Relaxed point defects in Ca3Sn2Se5 (I4/mmm)

Each is one defect in a periodic cell, named by the atoms that it adds and removes. Nearby atoms may have rearranged, and its site needn't be the most stable one. Unless it was free, the lattice is the bulk crystal's, which may come from another functional.

One interstitial Sn atom (Ca27Se45Sn19, charge +3, atomic moments summing to 0.7 μB), relaxed in r2SCAN+rVV10:
91
Lattice="12.608 0 0 0 12.608 0 6.304 6.304 14.9202" pbc="T T T"
Se 2.083 2.087 0.009
Ca 8.404 4.186 0.023
Se 6.298 6.297 0.008
Se 6.297 2.095 0.128
Ca 4.191 4.196 0.122
Ca 4.195 12.595 0.069
Se 12.497 8.448 2.735
Sn 10.473 10.55 2.748
Sn 10.48 6.295 2.809
Se 8.403 8.461 2.829
Sn 2.136 6.26 2.914
Sn 2.127 10.548 2.89
Sn 6.258 10.527 2.927
Se 12.577 12.631 2.939
Sn 2.053 2.09 3.028
Sn 6.328 2.087 3.003
Sn 10.514 2.111 2.968
Se 4.167 4.243 3.038
Se 8.346 4.212 2.999
Se 12.589 4.241 2.987
Sn 6.295 6.301 2.95
Se 4.161 8.425 2.983
Se 4.163 12.635 3.013
Se 8.352 12.652 2.957
Ca 12.94 8.397 5.456
Se 10.442 10.562 5.532
Ca 8.127 8.412 5.656
Ca 12.598 12.621 5.917
Ca 8.368 12.653 5.917
Ca 4.189 4.188 5.965
Ca 8.367 4.18 5.955
Ca 12.626 4.195 5.958
Se 6.278 6.276 5.996
Se 14.731 6.282 6.027
Se 10.511 6.395 6.011
Ca 4.2 8.412 5.97
Se 6.272 10.537 5.994
Se 14.711 10.522 6.029
Ca 4.187 12.615 5.958
Se 6.28 14.714 5.993
Se 10.502 14.736 5.98
Se 14.697 14.701 5.969
Sn 10.725 8.633 7.462
Se 4.206 4.178 8.921
Se 8.379 4.176 8.92
Se 12.64 4.169 8.921
Se 4.229 8.401 8.936
Se 8.486 8.409 8.913
Se 4.193 12.597 8.947
Se 8.383 12.63 8.885
Se 12.623 12.611 8.884
Ca 6.29 14.696 8.947
Ca 10.514 14.706 8.945
Ca 6.28 6.264 8.961
Ca 14.753 6.267 8.998
Ca 6.294 10.528 8.956
Ca 14.721 10.497 8.998
Ca 14.717 14.691 8.957
Ca 10.514 6.027 9.259
Se 12.663 8.341 9.377
Ca 10.499 10.845 9.467
Se 6.312 6.244 11.917
Sn 16.821 8.411 11.948
Se 6.342 10.488 11.93
Sn 16.797 12.564 11.886
Se 6.343 14.674 11.877
Se 10.525 14.668 11.933
Se 14.734 14.67 11.902
Sn 16.795 16.834 11.912
Se 14.754 6.249 11.958
Se 14.733 10.476 11.976
Sn 8.359 12.646 12.001
Sn 12.649 12.634 12.026
Sn 8.4 16.804 11.967
Sn 12.623 16.767 11.988
Se 10.561 6.302 12.085
Sn 8.396 8.377 12.108
Sn 12.653 8.37 12.166
Se 10.549 10.392 12.184
Ca 6.3 14.701 14.795
Ca 14.696 14.704 14.845
Se 16.806 16.804 14.785
Ca 14.708 6.303 14.917
Ca 18.896 6.301 14.892
Se 16.806 8.399 14.918
Ca 18.898 10.492 14.919
Se 8.396 12.599 14.917
Se 16.798 12.591 14.908
Ca 10.5 14.705 14.918
Se 8.398 16.807 14.908
Se 12.602 16.806 14.917

One interstitial Sn atom (Ca27Se45Sn19, charge +1, atomic moments summing to 0.5 μB), loosely relaxed in r2SCAN+rVV10:
91
Lattice="12.608 0 0 0 12.608 0 6.304 6.304 14.9202" pbc="T T T"
Ca 4.213 0.009 0.016
Se 2.11 2.087 0.049
Se 10.505 2.099 0.027
Ca 4.189 4.189 0.016
Se 2.105 6.292 0.029
Se 6.283 6.281 0.033
Ca 0.044 8.412 0.014
Ca 4.201 8.405 0.015
Ca 8.36 8.396 0.013
Se 2.119 10.529 0.035
Se 6.297 10.518 0.029
Se 6.288 2.112 0.052
Sn 10.578 5.826 2.684
Sn 10.422 10.974 2.678
Se 7.934 8.34 2.932
Se 13.081 8.475 2.931
Sn 2.135 2.059 3.014
Sn 6.262 2.141 3.016
Sn 10.504 2.093 2.994
Se 4.137 4.042 3.021
Se 12.68 4.146 2.974
Se 8.411 4.246 2.964
Sn 6.182 6.228 3.001
Sn 2.176 6.269 3.004
Se 4.201 8.405 3.007
Sn 6.225 10.536 3.002
Sn 2.217 10.588 3.004
Se 12.595 12.556 2.968
Se 8.316 12.67 2.981
Se 4.26 12.772 3.025
Sn 10.514 8.398 3.803
Ca 4.196 4.186 6.002
Ca 8.411 4.207 6.006
Ca 12.606 4.198 6.01
Se 6.291 6.286 6.035
Se 14.718 6.293 6.037
Ca 4.204 8.404 5.985
Se 6.3 10.51 6.034
Se 14.727 10.52 6.035
Ca 4.214 12.625 6.006
Ca 8.404 12.612 6.011
Ca 12.6 12.601 6.005
Se 6.307 14.717 6.046
Se 10.508 14.707 6.002
Se 14.711 14.7 6.044
Ca 8.361 8.397 6.09
Ca 12.658 8.411 6.094
Se 10.513 6.206 6.163
Se 10.501 10.597 6.156
Se 4.195 4.201 8.98
Se 8.391 4.205 8.98
Se 12.613 4.2 8.977
Ca 6.298 6.307 8.997
Ca 10.505 6.294 9.039
Ca 14.703 6.31 8.999
Se 4.197 8.412 8.956
Se 8.392 8.409 9.005
Se 12.606 8.416 9.007
Ca 6.304 10.509 8.996
Ca 10.499 10.525 9.036
Ca 14.706 10.513 8.998
Se 4.2 12.623 8.986
Se 8.39 12.624 8.977
Se 12.611 12.622 8.978
Ca 6.317 14.718 9.006
Ca 10.502 14.715 8.989
Ca 14.69 14.714 9.006
Se 6.315 6.286 11.942
Se 14.725 6.285 11.942
Sn 16.804 8.41 11.93
Se 6.316 10.497 11.941
Se 14.727 10.497 11.942
Sn 8.397 12.621 11.946
Sn 12.592 12.617 11.945
Sn 16.808 12.6 11.869
Sn 8.403 16.815 11.944
Sn 12.602 16.807 11.946
Sn 16.793 16.829 11.869
Se 10.523 6.296 11.981
Sn 8.409 8.398 11.96
Sn 12.593 8.418 11.963
Se 10.521 10.486 11.98
Se 6.318 14.694 11.964
Se 10.521 14.696 11.955
Se 14.724 14.693 11.961
Ca 6.328 6.317 14.89
Ca 14.671 6.333 14.888
Ca 6.341 10.474 14.885
Ca 14.68 10.485 14.887
Se 16.82 12.578 14.915
Se 16.8 16.832 14.904

Se in place of one Ca atom (Ca26Se46Sn18, charge +2), loosely relaxed in r2SCAN+rVV10:
90
Lattice="12.608 0 0 0 12.608 0 6.304 6.304 14.9202" pbc="T T T"
Ca 8.414 0.089 0.022
Se 10.366 2.292 0.008
Ca 4.172 4.174 0.021
Ca 12.587 4.18 0.027
Ca 8.353 4.275 0.032
Se 2.109 6.282 -0.001
Se 10.515 6.372 0.002
Ca 4.277 8.349 0.037
Ca 8.349 8.349 0.001
Ca 0.087 8.427 0.024
Se 2.306 10.359 0.02
Se 6.37 10.514 0.001
Ca 4.177 12.588 0.026
Sn 2.097 2.069 2.933
Sn 10.553 2.071 2.902
Sn 2.113 10.51 2.915
Sn 6.293 2.088 3.004
Se 4.198 4.221 2.995
Se 8.392 4.224 3.025
Se 12.573 4.195 3.004
Sn 2.099 6.278 3.005
Sn 6.312 6.278 2.986
Sn 10.547 6.316 2.998
Se 4.199 8.412 3.037
Se 8.365 8.396 2.968
Se 12.629 8.451 3.004
Sn 6.344 10.517 2.998
Se 4.163 12.605 3.006
Se 12.594 12.605 2.987
Se 8.427 12.65 3
Sn 10.548 10.53 3.085
Ca 4.18 4.193 5.936
Ca 8.396 8.405 5.943
Ca 12.607 12.627 5.941
Ca 8.414 4.201 5.969
Ca 12.598 4.204 5.963
Se 6.283 6.302 5.961
Se 10.504 6.312 5.987
Se 14.713 6.302 6
Ca 4.188 8.426 5.978
Ca 12.618 8.401 5.959
Se 6.305 10.511 5.988
Se 10.502 10.508 5.955
Se 14.697 10.518 5.958
Ca 4.196 12.609 5.964
Ca 8.393 12.629 5.958
Se 6.295 14.723 5.999
Se 10.499 14.714 5.951
Se 14.706 14.711 5.98
Se 12.612 4.202 8.942
Ca 6.325 6.301 8.857
Se 8.39 8.386 8.925
Se 12.604 8.41 8.933
Ca 14.724 10.496 8.941
Se 4.207 12.609 8.944
Se 8.413 12.6 8.934
Se 12.6 12.585 8.94
Ca 10.508 14.711 8.937
Ca 14.693 14.687 8.936
Se 4.207 4.204 8.961
Se 8.398 4.204 8.988
Ca 10.499 6.301 8.96
Ca 14.699 6.319 8.962
Se 4.225 8.378 8.996
Ca 6.31 10.493 8.961
Ca 10.49 10.483 8.953
Ca 6.326 14.694 8.964
Sn 16.678 16.7 11.789
Se 10.499 6.273 11.944
Se 14.755 6.332 11.942
Sn 12.576 8.367 11.948
Se 6.286 10.48 11.947
Se 10.499 10.491 11.929
Se 14.694 10.539 11.914
Sn 8.354 12.592 11.949
Sn 12.585 12.585 11.908
Se 6.341 14.747 11.947
Se 10.518 14.715 11.916
Se 14.675 14.66 11.92
Se 6.199 6.27 12.025
Sn 16.85 12.643 11.956
Sn 12.624 16.87 11.952
Sn 8.454 8.476 12.059
Sn 16.731 8.498 12.073
Sn 8.491 16.742 12.08
Se 18.549 18.518 14.335
Se 8.383 8.386 14.906
Se 12.583 8.416 14.919
Se 12.594 12.593 14.882
Se 16.863 16.876 14.892

Se in place of one Ca atom (Ca26Se46Sn18, charge -2), loosely relaxed in r2SCAN+rVV10:
90
Lattice="12.608 0 0 0 12.608 0 6.304 6.304 14.9202" pbc="T T T"
Ca 4.208 0.005 0.005
Ca 0.008 4.204 0.005
Ca 8.427 4.206 -0.001
Se 2.109 6.317 0
Ca 4.209 8.426 0.002
Ca 4.206 4.201 0.054
Se 6.313 6.313 0.087
Sn 10.557 10.553 2.743
Se 8.364 8.369 2.933
Se 12.566 12.568 2.912
Sn 6.34 2.104 3.019
Se 4.164 4.168 2.988
Se 8.421 4.223 2.966
Se 12.628 4.229 2.981
Sn 2.112 6.331 3.009
Sn 6.297 6.293 2.955
Sn 10.52 6.322 3.023
Se 4.226 8.422 2.967
Se 12.632 8.426 2.967
Sn 6.332 10.508 3.027
Se 4.219 12.631 2.982
Se 8.429 12.634 2.977
Sn 2.058 2.05 3.122
Sn 10.572 2.072 3.109
Sn 2.069 10.568 3.108
Se 10.233 10.203 5.438
Ca 4.182 4.171 5.918
Ca 8.387 4.224 5.932
Ca 12.624 4.182 5.936
Ca 8.269 8.259 5.935
Ca 4.236 8.378 5.932
Se 14.88 10.432 5.93
Ca 4.194 12.61 5.936
Se 10.45 14.877 5.935
Se 6.252 6.241 6.027
Se 10.526 6.324 5.979
Se 14.687 6.328 5.977
Ca 12.603 8.574 5.97
Se 6.343 10.512 5.982
Ca 8.617 12.584 5.983
Se 6.348 14.668 5.972
Se 14.744 14.727 5.96
Se 11.601 11.607 6.884
Se 4.211 4.217 8.847
Se 8.407 4.203 8.904
Se 12.609 4.218 8.91
Ca 10.498 6.297 8.942
Ca 14.71 6.318 8.931
Se 4.19 8.422 8.908
Se 8.398 8.408 8.882
Ca 6.29 10.507 8.942
Ca 14.658 10.548 8.867
Se 4.205 12.62 8.907
Ca 6.311 14.714 8.929
Ca 10.537 14.674 8.878
Ca 14.733 14.74 8.902
Ca 6.299 6.307 8.964
Se 12.596 8.387 8.951
Se 8.377 12.609 8.961
Ca 10.475 10.48 9.144
Se 12.699 12.712 9.216
Se 6.346 6.331 11.91
Se 10.528 6.306 11.933
Se 14.723 6.305 11.916
Sn 12.63 8.411 11.948
Sn 16.809 8.432 11.942
Se 6.322 10.511 11.933
Se 14.724 10.506 11.912
Sn 8.404 12.636 11.941
Sn 16.805 12.623 11.922
Se 6.319 14.706 11.915
Se 10.519 14.712 11.92
Se 14.764 14.747 11.919
Sn 8.419 16.822 11.945
Sn 12.614 16.818 11.926
Sn 16.827 16.834 11.872
Sn 8.413 8.422 11.995
Se 10.559 10.543 12.042
Sn 12.636 12.653 11.985
Se 16.827 16.82 14.698
Ca 6.321 6.317 14.893
Ca 14.729 6.323 14.904
Se 8.414 8.412 14.887
Se 12.625 8.411 14.917
Se 16.821 8.417 14.875
Se 16.826 12.621 14.896
Ca 6.327 14.723 14.901
Ca 14.724 14.719 14.898
Se 8.42 16.82 14.872
Se 12.628 16.825 14.901

Se in place of one Ca atom (Ca26Se46Sn18, charge -4), loosely relaxed in r2SCAN+rVV10:
90
Lattice="12.608 0 0 0 12.608 0 6.304 6.304 14.9202" pbc="T T T"
Ca 4.179 0.017 0.023
Ca 12.609 3.829 0.035
Se 2.072 6.297 0.013
Se 10.542 6.302 0.008
Se 6.301 10.527 0.022
Se 10.485 10.489 0.005
Ca 8.42 12.615 0.032
Se 2.61 2.382 0.302
Se 10.008 2.366 0.293
Sn 2.047 10.569 2.843
Sn 6.313 2.119 2.924
Sn 2.108 6.282 2.933
Sn 10.519 6.283 2.927
Sn 10.588 10.571 2.869
Sn 10.532 2.044 2.962
Sn 2.149 2.094 2.966
Se 12.56 4.201 3.005
Se 4.247 4.333 3.021
Se 8.333 4.297 3
Sn 6.327 6.364 2.962
Se 4.126 8.436 2.972
Se 8.434 8.495 2.966
Se 12.578 8.453 2.969
Sn 6.306 10.491 2.979
Se 4.193 12.628 3.007
Se 8.338 12.617 3.026
Se 12.623 12.696 3.04
Se 6.303 6.302 5.828
Ca 4.168 4.176 5.935
Ca 8.425 4.176 5.924
Ca 4.159 8.422 5.929
Ca 8.438 8.429 5.925
Ca 12.602 4.177 5.984
Se 10.519 6.288 5.996
Se 14.688 6.287 6.006
Ca 12.602 8.41 5.953
Se 6.299 10.504 5.994
Se 10.519 10.512 6.017
Se 14.691 10.509 6.009
Ca 4.185 12.598 5.976
Ca 8.408 12.597 5.981
Ca 12.608 12.607 5.968
Se 6.3 14.696 6.002
Se 10.506 14.69 6.083
Se 14.701 14.69 6.105
Ca 6.299 6.324 8.644
Se 8.425 4.16 8.842
Se 4.188 8.385 8.821
Se 8.408 8.392 8.813
Se 4.169 4.167 8.855
Se 12.599 4.206 8.95
Se 12.6 8.382 8.92
Se 4.21 12.58 8.934
Se 8.379 12.577 8.936
Se 12.6 12.569 8.924
Ca 10.463 6.308 8.997
Ca 14.739 6.31 9.014
Ca 6.293 10.417 9.011
Ca 10.473 10.455 8.999
Ca 14.732 10.455 8.993
Ca 6.297 14.709 8.982
Ca 10.498 14.687 9.006
Ca 14.705 14.69 9.009
Se 6.326 6.008 11.315
Se 10.554 10.479 11.944
Se 14.68 10.494 11.942
Sn 12.613 12.533 11.883
Se 6.318 14.634 11.933
Se 10.47 14.648 11.935
Se 14.767 14.689 11.936
Se 14.712 6.206 11.996
Se 10.548 6.256 11.966
Sn 12.587 8.42 11.985
Se 6.313 10.469 11.973
Sn 8.398 12.506 11.98
Sn 16.81 12.512 11.982
Sn 8.376 16.761 11.966
Sn 12.593 16.789 11.977
Sn 16.825 16.782 11.974
Sn 8.055 8.012 12.409
Sn 17.146 8.011 12.46
Se 6.318 7.264 14.254
Se 12.611 8.434 14.915
Ca 10.664 10.711 14.91
Ca 14.569 10.697 14.908
Se 12.623 12.782 14.876
Ca 10.465 14.749 14.901
Ca 6.306 14.763 14.9
Ca 14.757 14.761 14.897
Se 8.438 16.787 14.905

Se in place of one Ca atom (Ca26Se46Sn18, charge +1, atomic moments summing to 0.7 μB), loosely relaxed in r2SCAN+rVV10:
90
Lattice="12.608 0 0 0 12.608 0 6.304 6.304 14.9202" pbc="T T T"
Ca 8.421 0.097 0.021
Se 6.278 2.112 -0.001
Se 10.355 2.312 0.009
Ca 4.168 4.172 0.023
Ca 12.588 4.18 0.026
Ca 8.352 4.279 0.029
Se 2.107 6.283 0
Se 10.522 6.377 0
Ca 4.287 8.343 0.034
Ca 8.349 8.348 0.002
Ca 0.091 8.438 0.02
Se 2.336 10.346 0.025
Se 6.377 10.52 -0.001
Ca 4.181 12.591 0.026
Sn 2.079 2.052 2.923
Sn 10.553 2.076 2.908
Sn 2.115 10.518 2.916
Sn 6.31 2.1 2.996
Se 4.176 4.203 2.997
Se 8.388 4.229 3.02
Se 12.59 4.215 3.002
Sn 2.115 6.29 2.996
Sn 6.311 6.28 2.992
Sn 10.529 6.304 2.989
Se 4.2 8.416 3.029
Se 8.377 8.411 2.971
Se 12.61 8.442 3.001
Sn 6.331 10.504 2.99
Se 4.183 12.626 3.003
Se 8.411 12.639 2.999
Se 12.583 12.605 2.991
Sn 10.565 10.546 3.074
Ca 4.184 4.187 5.936
Ca 8.399 8.401 5.944
Ca 12.615 12.619 5.937
Ca 8.418 4.193 5.966
Ca 12.603 4.199 5.96
Se 6.291 6.293 5.97
Se 10.51 6.308 5.989
Se 14.716 6.295 6.001
Ca 4.193 8.42 5.973
Ca 12.625 8.4 5.959
Se 6.311 10.508 5.989
Se 10.504 10.502 5.954
Se 14.707 10.509 5.977
Ca 4.198 12.604 5.962
Ca 8.398 12.625 5.957
Se 6.297 14.716 6.002
Se 10.507 14.707 5.971
Se 14.712 14.708 5.981
Se 12.609 4.208 8.94
Ca 6.317 6.307 8.866
Se 8.389 8.392 8.922
Se 12.595 8.412 8.933
Ca 14.719 10.499 8.943
Se 4.204 12.614 8.941
Se 8.408 12.599 8.933
Se 12.593 12.591 8.931
Ca 10.501 14.715 8.942
Ca 14.685 14.686 8.932
Se 4.197 4.202 8.961
Se 8.392 4.21 8.968
Ca 10.495 6.303 8.961
Ca 14.695 6.327 8.962
Se 4.217 8.387 8.97
Ca 6.303 10.495 8.96
Ca 10.488 10.487 8.951
Ca 6.326 14.696 8.966
Sn 16.693 16.717 11.796
Se 10.51 6.295 11.946
Se 14.738 6.32 11.942
Se 6.301 10.501 11.946
Se 10.478 10.473 11.928
Se 14.69 10.543 11.918
Sn 12.581 12.576 11.904
Se 6.325 14.737 11.948
Se 10.521 14.71 11.919
Se 14.685 14.677 11.916
Se 6.207 6.271 12.022
Sn 12.587 8.381 11.956
Sn 8.369 12.601 11.959
Sn 16.842 12.629 11.963
Sn 12.613 16.857 11.96
Sn 8.429 8.451 12.067
Sn 16.74 8.495 12.076
Sn 8.495 16.741 12.079
Se 18.539 18.493 14.349
Se 8.387 8.389 14.907
Se 12.597 12.59 14.886
Se 16.843 16.863 14.906

Se in place of one Ca atom (Ca26Se46Sn18, charge -3, atomic moments summing to 0.6 μB), loosely relaxed in r2SCAN+rVV10:
90
Lattice="12.608 0 0 0 12.608 0 6.304 6.304 14.9202" pbc="T T T"
Se 6.277 2.117 0.001
Ca 12.61 3.97 0.016
Ca 8.291 4.328 -0.001
Se 2.065 6.299 0.004
Se 10.532 6.291 0.006
Se 6.288 10.518 0.015
Ca 4.151 12.601 0.022
Ca 8.4 12.602 0.03
Se 10.095 2.275 0.225
Se 2.533 2.326 0.361
Sn 6.307 2.099 2.943
Sn 10.514 6.276 2.942
Sn 2.052 10.544 2.86
Sn 10.581 10.56 2.877
Sn 10.546 2.025 2.96
Se 12.554 4.198 3.001
Se 4.225 4.305 3.019
Se 8.346 4.274 2.998
Sn 2.106 6.277 2.951
Sn 6.325 6.331 2.975
Se 4.129 8.425 2.981
Se 12.574 8.446 2.973
Se 8.422 8.476 2.967
Sn 6.303 10.479 2.989
Se 4.189 12.621 3.017
Se 8.338 12.611 3.02
Se 12.615 12.683 3.041
Sn 2.129 2.082 3.053
Ca 4.175 4.176 5.942
Ca 8.416 4.175 5.932
Se 6.301 6.294 5.873
Ca 4.168 8.41 5.943
Ca 8.427 8.415 5.917
Ca 12.599 4.18 5.98
Se 10.514 6.286 5.996
Se 14.692 6.285 6.006
Ca 12.603 8.407 5.953
Se 6.299 10.497 5.993
Se 10.511 10.501 6.005
Se 14.698 10.498 6.016
Ca 4.187 12.588 5.98
Ca 8.408 12.594 5.973
Ca 12.605 12.592 5.971
Se 6.297 14.689 6.001
Se 10.507 14.689 6.061
Se 14.699 14.684 6.12
Ca 6.286 6.295 8.719
Se 8.4 8.387 8.817
Se 4.168 4.166 8.861
Se 8.415 4.171 8.866
Se 12.598 4.206 8.947
Se 4.199 8.385 8.866
Se 12.599 8.38 8.924
Se 4.205 12.581 8.938
Se 8.386 12.587 8.931
Se 12.596 12.569 8.934
Ca 10.474 6.298 8.985
Ca 14.737 6.305 9.008
Ca 6.292 10.445 8.982
Ca 10.479 10.46 8.984
Ca 14.727 10.455 8.992
Ca 6.294 14.709 8.978
Ca 10.499 14.693 8.997
Ca 14.701 14.69 9.016
Se 6.263 6.015 11.433
Se 6.331 10.528 11.935
Se 10.525 10.461 11.939
Se 14.709 10.466 11.945
Sn 12.604 12.535 11.896
Se 6.316 14.641 11.932
Se 10.512 14.676 11.936
Se 14.717 14.674 11.945
Se 10.516 6.259 11.964
Se 14.757 6.259 11.989
Sn 12.586 8.409 11.983
Sn 16.798 12.541 11.965
Sn 8.409 12.565 11.96
Sn 8.359 16.775 11.989
Sn 12.598 16.801 11.97
Sn 16.78 16.767 11.981
Sn 8.134 8.108 12.079
Sn 17.11 8.169 12.392
Se 6.646 7.431 14.239
Ca 10.616 10.673 14.905
Se 12.616 12.731 14.894
Ca 10.469 14.734 14.912
Ca 14.748 14.752 14.909
Ca 18.9 14.767 14.904
Se 8.431 16.768 14.913
Se 16.787 16.813 14.901

Se in place of one Sn atom (Ca27Se46Sn17, charge +2), relaxed in r2SCAN+rVV10:
90
Lattice="12.608 0 0 0 12.608 0 6.304 6.304 14.9202" pbc="T T T"
Ca 12.606 4.201 0.015
Ca 0.004 8.394 0.012
Ca 4.212 12.602 0.011
Ca 8.405 12.61 0.015
Ca 12.613 12.604 0.021
Ca 4.164 8.442 0.071
Sn 2.101 2.089 3.015
Sn 6.305 2.095 2.988
Sn 10.507 2.099 2.997
Se 4.202 4.213 2.971
Se 8.378 4.227 2.978
Se 12.601 4.2 2.99
Sn 2.095 6.294 2.995
Sn 6.306 6.298 3.005
Sn 10.511 6.3 2.989
Se 4.203 8.403 3.009
Se 8.393 8.404 2.97
Se 12.597 8.417 2.994
Sn 2.093 10.513 3.018
Sn 6.31 10.511 2.996
Sn 10.517 10.505 3.015
Se 4.188 12.617 2.993
Se 8.405 12.613 2.99
Se 12.596 12.618 3.005
Se 6.304 6.301 5.818
Ca 4.188 4.185 5.938
Ca 8.423 4.182 5.931
Ca 4.181 8.425 5.947
Ca 8.42 8.417 5.938
Ca 12.604 4.205 5.952
Se 10.501 6.304 5.974
Se 14.715 6.296 5.981
Ca 12.611 8.399 5.956
Se 6.31 10.499 5.981
Se 10.508 10.505 5.963
Se 14.702 10.511 5.985
Ca 4.208 12.602 5.956
Ca 8.401 12.61 5.952
Ca 12.604 12.607 5.991
Se 6.301 14.713 5.973
Se 10.512 14.701 5.985
Se 14.707 14.704 5.964
Se 4.22 4.206 8.934
Se 8.402 4.205 8.909
Se 12.614 4.2 8.934
Ca 6.312 6.296 8.92
Ca 10.516 6.295 8.945
Ca 14.716 6.3 8.945
Se 4.202 8.404 8.912
Se 8.401 8.386 8.934
Se 12.608 8.401 8.933
Ca 6.307 10.496 8.944
Se 4.206 12.606 8.933
Se 8.407 12.6 8.934
Ca 6.312 14.698 8.944
Ca 10.527 14.688 8.934
Ca 10.522 10.509 8.962
Ca 14.687 10.526 8.967
Se 12.596 12.617 8.994
Ca 14.704 14.692 8.962
Se 6.465 6.139 11.906
Se 14.783 6.218 11.929
Se 10.546 6.283 11.93
Sn 12.571 8.458 11.932
Sn 16.693 8.522 11.925
Se 10.33 10.238 11.928
Se 6.388 10.434 11.929
Se 14.719 10.495 11.94
Sn 8.361 12.577 11.936
Sn 16.757 12.644 11.932
Se 6.323 14.669 11.93
Se 14.977 14.884 11.926
Sn 8.411 16.804 11.925
Sn 12.639 16.852 11.935
Sn 8.373 8.361 11.951
Se 10.651 14.564 11.987
Sn 16.852 16.838 11.951
Se 12.36 12.856 12.193
Se 12.566 12.648 14.704
Se 8.396 8.388 14.864
Se 12.604 8.414 14.9
Se 16.809 8.406 14.902
Ca 10.474 10.476 14.907
Ca 14.726 10.489 14.91
Se 8.407 12.603 14.907
Se 16.801 12.609 14.9
Ca 14.739 14.741 14.904
Se 8.396 16.818 14.892
Se 12.611 16.808 14.907
Se 16.827 16.82 14.865

Se in place of one Sn atom (Ca27Se46Sn17, charge +1, atomic moments summing to 0.7 μB), relaxed in r2SCAN+rVV10:
90
Lattice="12.608 0 0 0 12.608 0 6.304 6.304 14.9202" pbc="T T T"
Ca 12.607 4.197 0.004
Ca 0.002 8.396 0
Ca 0.006 12.601 0.002
Ca 4.209 12.604 -0.001
Ca 8.409 12.608 0.004
Ca 4.159 8.448 0.069
Sn 2.102 2.095 3.002
Sn 6.3 2.095 2.978
Sn 10.509 2.097 2.985
Se 4.202 4.22 2.963
Se 8.378 4.226 2.975
Se 12.595 4.203 2.989
Sn 2.092 6.292 2.989
Sn 6.303 6.301 3.012
Sn 10.511 6.305 2.979
Se 4.201 8.406 3.012
Se 8.385 8.403 2.963
Se 12.6 8.419 2.99
Sn 2.088 10.518 3.008
Sn 6.312 10.515 2.99
Sn 10.511 10.504 3.003
Se 4.186 12.614 2.99
Se 8.402 12.619 2.99
Se 12.595 12.619 3.002
Se 6.305 6.301 5.819
Ca 4.187 4.18 5.933
Ca 8.422 4.183 5.934
Ca 8.425 8.418 5.934
Ca 12.61 4.202 5.958
Se 10.505 6.298 5.976
Se 14.716 6.297 5.982
Ca 4.183 8.423 5.954
Ca 12.609 8.4 5.959
Se 6.309 10.498 5.982
Se 10.512 10.505 5.982
Se 14.705 10.509 5.988
Ca 4.207 12.604 5.958
Ca 8.404 12.604 5.958
Ca 12.606 12.606 6.002
Se 6.307 14.708 5.976
Se 10.511 14.703 5.984
Se 14.709 14.701 5.982
Se 4.214 4.209 8.905
Se 8.405 4.202 8.905
Se 12.609 4.202 8.93
Ca 6.313 6.294 8.942
Ca 10.513 6.299 8.95
Se 4.2 8.406 8.913
Se 8.397 8.392 8.905
Se 12.607 8.402 8.924
Se 4.205 12.606 8.924
Se 8.405 12.606 8.93
Ca 6.308 14.701 8.949
Ca 10.53 14.685 8.939
Ca 14.714 6.3 8.951
Ca 6.307 10.5 8.95
Ca 10.522 10.512 8.976
Ca 14.681 10.532 8.979
Se 12.594 12.62 8.991
Ca 14.702 14.692 8.977
Se 6.473 6.132 11.91
Se 14.767 6.243 11.927
Se 10.569 6.253 11.925
Sn 8.396 8.386 11.935
Sn 12.557 8.445 11.927
Sn 16.711 8.502 11.932
Se 10.374 10.249 11.92
Se 6.363 10.448 11.926
Se 14.737 10.478 11.936
Sn 8.361 12.552 11.935
Sn 16.77 12.659 11.927
Se 6.353 14.646 11.925
Se 14.965 14.84 11.919
Sn 8.39 16.826 11.928
Sn 16.826 16.818 11.936
Sn 12.664 16.853 11.935
Se 10.626 14.589 11.995
Se 12.325 12.89 12.238
Se 12.562 12.653 14.727
Se 8.395 8.388 14.898
Se 12.607 8.412 14.911
Se 16.813 8.401 14.914
Ca 10.471 10.468 14.885
Ca 14.732 10.483 14.893
Se 8.408 12.603 14.917
Se 16.803 12.607 14.912
Ca 14.747 14.744 14.883
Se 8.396 16.818 14.907
Se 12.612 16.807 14.918
Se 16.827 16.82 14.899
